Relaxed structures: Sr5Si2Se

One point defect at a time was put into Sr5Si2Se: Si vacancy; Se-on-Si antisite. The perfect cell has 32 atoms. Its lattice was held, and the atoms relaxed.

A neutral Si vacancy in Sr5Si2Se (P4/mmm), 32-atom cell, relaxed in PBEsol (VASP):
{"group": "I4mm", "cell": {"a": 9.253, "c": 24.332}, "sites": [["Se", "8c", 0.2483, 0.2483, 0.2502], ["Si", "2a", 0, 0, 0.4036], ["Si", "2a", 0, 0, 0.5923], ["Si", "2a", 0, 0, 0.9052], ["Si", "4b", 0, 0.5, 0.0935], ["Si", "4b", 0, 0.5, 0.4042], ["Sr", "2a", 0, 0, 0.2696], ["Sr", "2a", 0, 0, 0.7615], ["Sr", "4b", 0, 0.5, 0.2516], ["Sr", "8c", 0.2319, 0.2319, 0.6288], ["Sr", "8c", 0.2499, 0.2499, 0.8722], ["Sr", "8d", 0, 0.2494, 0.4987], ["Sr", "8d", 0, 0.2563, 0.9939]]}

A neutral Se-on-Si antisite in Sr5Si2Se (P4/mmm), 32-atom cell, relaxed in PBEsol (VASP):
{"group": "I4mm", "cell": {"a": 9.253, "c": 24.332}, "sites": [["Se", "2a", 0, 0, 0.0902], ["Se", "8c", 0.2471, 0.2471, 0.2496], ["Si", "2a", 0, 0, 0.4041], ["Si", "2a", 0, 0, 0.5958], ["Si", "2a", 0, 0, 0.9052], ["Si", "4b", 0, 0.5, 0.0934], ["Si", "4b", 0, 0.5, 0.4055], ["Sr", "2a", 0, 0, 0.2676], ["Sr", "2a", 0, 0, 0.7496], ["Sr", "4b", 0, 0.5, 0.2503], ["Sr", "8c", 0.246, 0.246, 0.628], ["Sr", "8c", 0.2471, 0.2471, 0.8717], ["Sr", "8d", 0, 0.2487, 0.4997], ["Sr", "8d", 0, 0.2525, 0.9982]]}
